Relaxed crystal structures

LaPdIn2 (Cmcm), relaxed in LDA:
{"group": "Cmcm", "cell": {"a": 4.606, "b": 10.529, "c": 7.359}, "sites": [["La", "4c", 0, 0.0775, 0.25], ["Pd", "4c", 0, 0.7956, 0.25], ["In", "8f", 0, 0.3616, 0.0508]]}
